Relaxed structures: CaSnBr4

In CaSnBr4, every Br atom was replaced by Cl or I. Each began in the structure of CaSnBr4, and the atoms and the lattice relaxed within its symmetry.

CaSnCl4 (C2/m), relaxed in r2SCAN+rVV10 (our DFT code):
{"group": "C2/m", "cell": {"a": 13.471, "b": 4.129, "c": 7.261, "beta": 121.92}, "sites": [["Ca", "2a", 0, 0, 0], ["Cl", "4i", 0.1236, 0.5, 0.2794], ["Cl", "4i", 0.1268, 0, 0.8053], ["Sn", "2d", 0, 0.5, 0.5]]}

CaSnCl4 (C2/m), relaxed in rVV10 (our DFT code):
{"group": "C2/m", "cell": {"a": 13.388, "b": 4.165, "c": 7.316, "beta": 122.47}, "sites": [["Ca", "2a", 0, 0, 0], ["Cl", "4i", 0.1267, 0.5, 0.2806], ["Cl", "4i", 0.13, 0, 0.8104], ["Sn", "2d", 0, 0.5, 0.5]]}

CaSnI4 (C2/m), relaxed in r2SCAN+rVV10 (our DFT code):
{"group": "C2/m", "cell": {"a": 15.935, "b": 4.47, "c": 7.818, "beta": 119.07}, "sites": [["Ca", "2a", 0, 0, 0], ["I", "4i", 0.128, 0.5, 0.2903], ["I", "4i", 0.1302, 0, 0.8022], ["Sn", "2d", 0, 0.5, 0.5]]}

CaSnI4 (C2/m), relaxed in rVV10 (our DFT code):
{"group": "C2/m", "cell": {"a": 15.826, "b": 4.508, "c": 7.885, "beta": 119.55}, "sites": [["Ca", "2a", 0, 0, 0], ["I", "4i", 0.1313, 0.5, 0.2911], ["I", "4i", 0.134, 0, 0.8084], ["Sn", "2d", 0, 0.5, 0.5]]}

CaSnI4 (C2/m), relaxed in LDA (CP2K):
{"group": "C2/m", "cell": {"a": 15.51, "b": 4.388, "c": 7.675, "beta": 119.4}, "sites": [["Ca", "2a", 0, 0, 0], ["I", "4i", 0.1308, 0.5, 0.2922], ["I", "4i", 0.1334, 0, 0.8068], ["Sn", "2d", 0, 0.5, 0.5]]}

CaSnCl4 (C2/m), held on the lattice of CaSnBr4, relaxed in r2SCAN+rVV10 (our DFT code):
{"group": "C2/m", "cell": {"a": 14.49, "b": 4.25, "c": 7.463, "beta": 120.45}, "sites": [["Ca", "2a", 0, 0, 0], ["Cl", "4i", 0.1091, 0.5, 0.266], ["Cl", "4i", 0.1123, 0, 0.79], ["Sn", "2d", 0, 0.5, 0.5]]}

CaSnCl4 (C2/m), held on the lattice of CaSnBr4, relaxed in rVV10 (our DFT code):
{"group": "C2/m", "cell": {"a": 14.417, "b": 4.291, "c": 7.528, "beta": 120.98}, "sites": [["Ca", "2a", 0, 0, 0], ["Cl", "4i", 0.1117, 0.5, 0.2669], ["Cl", "4i", 0.1155, 0, 0.7951], ["Sn", "2d", 0, 0.5, 0.5]]}

CaSnCl4 (C2/m), held on the lattice of CaSnBr4, relaxed in LDA (CP2K):
{"group": "C2/m", "cell": {"a": 13.956, "b": 4.195, "c": 7.358, "beta": 121.3}, "sites": [["Ca", "2a", 0, 0, 0], ["Cl", "4i", 0.1126, 0.5, 0.2696], ["Cl", "4i", 0.1167, 0, 0.7946], ["Sn", "2d", 0, 0.5, 0.5]]}
